Relaxed structures: P-3m1 BaMg2Sb2(0001) on P42/mnm SnO2(100)

4 cells of BaMg2Sb2(0001) on 5 of SnO2(100), with [11-20] along [010]; the film is strained by −0.5% and −3.1% in the plane and +1.3% along its normal. The learned potential PET-MAD placed the film on the substrate, for up to three pairs of terminations. DFT then relaxed up to 6 Å on each side of the interface, with the rest of the substrate held and the rest of the film rigid, and the same atoms of each slab alone.

The interface (12 Ba, 24 Mg, 80 O, 24 Sb and 40 Sn atoms), relaxed in r2SCAN+rVV10:
180
Lattice="0 4.7519 0 -16.0241 0 0 0 0 56" pbc="T T F"
O -12.82 1.725 6.517
O -9.615 1.725 6.517
O -6.41 1.725 6.517
O -3.206 1.725 6.517
O -0.001 1.725 6.517
Sn -14.423 2.321 7.552
Sn -11.218 2.321 7.552
Sn -8.013 2.321 7.552
Sn -4.808 2.321 7.552
Sn -1.603 2.321 7.552
O -12.819 3.425 8.411
O -9.614 3.425 8.411
O -6.41 3.425 8.411
O -3.205 3.425 8.411
O 0 3.425 8.411
O -14.423 0.973 9.069
O -11.218 0.973 9.069
O -8.013 0.973 9.069
O -4.809 0.973 9.069
O -1.604 0.973 9.069
Sn -12.821 0.005 9.953
Sn -9.616 0.005 9.953
Sn -6.411 0.005 9.953
Sn -3.206 0.005 9.953
Sn -0.001 0.005 9.953
O -14.423 3.822 10.861
O -11.218 3.822 10.861
O -8.013 3.822 10.861
O -4.809 3.822 10.861
O -1.604 3.822 10.861
O -12.819 1.451 11.412
O -9.614 1.451 11.412
O -6.41 1.451 11.412
O -3.205 1.451 11.412
O 0 1.451 11.412
Sn -14.422 2.376 12.325
Sn -11.217 2.376 12.325
Sn -8.012 2.376 12.325
Sn -4.807 2.376 12.325
Sn -1.602 2.376 12.325
O -12.819 3.3 13.249
O -9.614 3.3 13.249
O -6.41 3.3 13.249
O -3.205 3.3 13.249
O 0 3.3 13.249
O -14.422 0.923 13.778
O -11.217 0.923 13.778
O -8.012 0.923 13.778
O -4.807 0.923 13.778
O -1.602 0.923 13.778
Sn -12.819 0 14.701
Sn -9.614 0 14.701
Sn -6.41 0 14.701
Sn -3.205 0 14.701
Sn 0 0 14.701
O -14.422 3.828 15.625
O -11.217 3.828 15.625
O -8.012 3.828 15.625
O -4.807 3.828 15.625
O -1.602 3.828 15.625
O -12.819 1.452 16.154
O -9.614 1.452 16.154
O -6.41 1.452 16.154
O -3.205 1.452 16.154
O 0 1.452 16.154
Sn -14.422 2.376 17.077
Sn -11.217 2.376 17.077
Sn -8.012 2.376 17.077
Sn -4.807 2.376 17.077
Sn -1.602 2.376 17.077
O -12.819 3.3 18.001
O -9.614 3.3 18.001
O -6.41 3.3 18.001
O -3.205 3.3 18.001
O 0 3.3 18.001
O -14.422 0.923 18.53
O -11.217 0.923 18.53
O -8.012 0.923 18.53
O -4.807 0.923 18.53
O -1.602 0.923 18.53
Sn -12.819 0 19.453
Sn -9.614 0 19.453
Sn -6.41 0 19.453
Sn -3.205 0 19.453
Sn 0 0 19.453
O -14.419 3.826 20.313
O -11.21 3.826 20.365
O -8.024 3.822 20.397
O -4.798 3.817 20.389
O -1.611 3.82 20.392
O -12.783 1.397 20.937
O -0.053 1.423 20.914
O -9.598 1.452 20.947
O -6.424 1.407 20.988
O -3.188 1.437 20.966
Sn -14.437 2.359 21.669
Sn -11.171 2.415 21.825
Sn -8.032 2.396 21.896
Sn -4.79 2.358 21.86
Sn -1.626 2.401 21.892
O -12.861 3.325 22.589
O -15.962 3.363 22.611
O -6.393 3.34 22.698
O -3.212 3.348 22.849
O -9.649 3.398 22.836
O -14.467 1.078 23.226
O -4.778 1.024 23.435
O -11.201 1.079 23.369
O -1.564 1.012 23.467
O -8.047 1.064 23.498
Sn -12.857 0.048 23.895
Sn -15.972 4.689 24.103
Sn -6.43 4.719 24.125
Sn -9.7 4.743 24.481
Sn -3.133 4.674 24.457
O -1.334 3.584 25.021
O -7.948 3.777 25.115
O -11.604 4.019 25.217
O -14.342 4.281 25.213
O -4.939 4.064 25.321
Mg -0.816 2.843 26.785
Mg -8.396 2.937 26.82
Mg -12.96 4.378 26.772
Mg -5.004 4.621 27.191
Sb -9.948 0.564 27.447
Sb -2.267 0.483 27.516
Sb -14.219 2.177 27.902
Sb -6.118 2.277 28.18
Ba -11.517 2.475 29.93
Ba -15.517 4.709 30.012
Ba -7.529 0 30.148
Ba -3.433 2.514 30.098
Sb -12.822 0.039 32.279
Sb -4.81 0.039 32.279
Sb -8.816 2.415 32.279
Sb -0.804 2.415 32.279
Mg -10.134 0.039 33.177
Mg -2.122 0.039 33.177
Mg -14.14 2.415 33.177
Mg -6.128 2.415 33.177
Mg -12.846 0.038 35.186
Mg -4.834 0.038 35.186
Mg -8.84 2.414 35.186
Mg -0.828 2.414 35.186
Sb -10.155 0.04 36.085
Sb -2.143 0.04 36.085
Sb -14.161 2.416 36.085
Sb -6.149 2.416 36.085
Ba -15.494 0.039 38.308
Ba -7.482 0.039 38.308
Ba -11.488 2.415 38.308
Ba -3.476 2.415 38.308
Sb -12.822 0.039 40.531
Sb -4.81 0.039 40.531
Sb -8.816 2.415 40.531
Sb -0.804 2.415 40.531
Mg -10.134 0.039 41.429
Mg -2.122 0.039 41.429
Mg -14.14 2.415 41.429
Mg -6.128 2.415 41.429
Mg -12.846 0.038 43.438
Mg -4.834 0.038 43.438
Mg -8.84 2.414 43.438
Mg -0.828 2.414 43.438
Sb -10.155 0.04 44.337
Sb -2.143 0.04 44.337
Sb -14.161 2.416 44.337
Sb -6.149 2.416 44.337
Ba -15.478 0.042 46.553
Ba -7.466 0.042 46.553
Ba -11.472 2.418 46.553
Ba -3.46 2.418 46.553
Sb -12.805 0.038 48.882
Sb -4.793 0.038 48.882
Sb -8.799 2.414 48.882
Sb -0.787 2.414 48.882
Mg -10.114 0.039 49.469
Mg -2.102 0.039 49.469
Mg -14.12 2.415 49.469
Mg -6.108 2.415 49.469

The strained slab of P-3m1 BaMg2Sb2(0001) alone (12 Ba, 24 Mg and 24 Sb atoms), relaxed in r2SCAN+rVV10:
60
Lattice="0 4.7519 0 -16.0241 0 0 0 0 35.84" pbc="T T F"
Mg -12.863 0.092 6.757
Mg -4.851 0.092 6.757
Mg -8.859 2.469 6.756
Mg -0.844 2.468 6.757
Sb -10.169 0.089 7.353
Sb -2.156 0.091 7.353
Sb -14.173 2.465 7.353
Sb -6.164 2.467 7.352
Ba -15.504 0.093 9.677
Ba -7.492 0.09 9.676
Ba -11.497 2.468 9.679
Ba -3.486 2.467 9.678
Sb -12.812 0.094 11.894
Sb -4.8 0.094 11.894
Sb -8.806 2.47 11.894
Sb -0.793 2.47 11.894
Mg -10.123 0.093 12.792
Mg -2.111 0.093 12.792
Mg -14.129 2.469 12.792
Mg -6.117 2.469 12.792
Mg -12.835 0.092 14.801
Mg -4.823 0.092 14.801
Mg -8.829 2.468 14.801
Mg -0.817 2.468 14.801
Sb -10.145 0.094 15.7
Sb -2.132 0.094 15.7
Sb -14.151 2.47 15.7
Sb -6.139 2.47 15.7
Ba -15.484 0.094 17.923
Ba -7.472 0.094 17.923
Ba -11.478 2.47 17.923
Ba -3.466 2.47 17.923
Sb -12.812 0.094 20.146
Sb -4.8 0.094 20.146
Sb -8.806 2.47 20.146
Sb -0.793 2.47 20.146
Mg -10.123 0.093 21.044
Mg -2.111 0.093 21.044
Mg -14.129 2.469 21.044
Mg -6.117 2.469 21.044
Mg -12.835 0.092 23.053
Mg -4.823 0.092 23.053
Mg -8.829 2.468 23.053
Mg -0.817 2.468 23.053
Sb -10.145 0.094 23.952
Sb -2.132 0.094 23.952
Sb -14.151 2.47 23.952
Sb -6.139 2.47 23.952
Ba -15.467 0.097 26.168
Ba -7.455 0.097 26.168
Ba -11.461 2.472 26.168
Ba -3.449 2.472 26.168
Sb -12.794 0.092 28.496
Sb -4.782 0.092 28.496
Sb -8.789 2.468 28.496
Sb -0.776 2.468 28.496
Mg -10.104 0.093 29.084
Mg -2.091 0.093 29.084
Mg -14.11 2.469 29.084
Mg -6.098 2.469 29.084
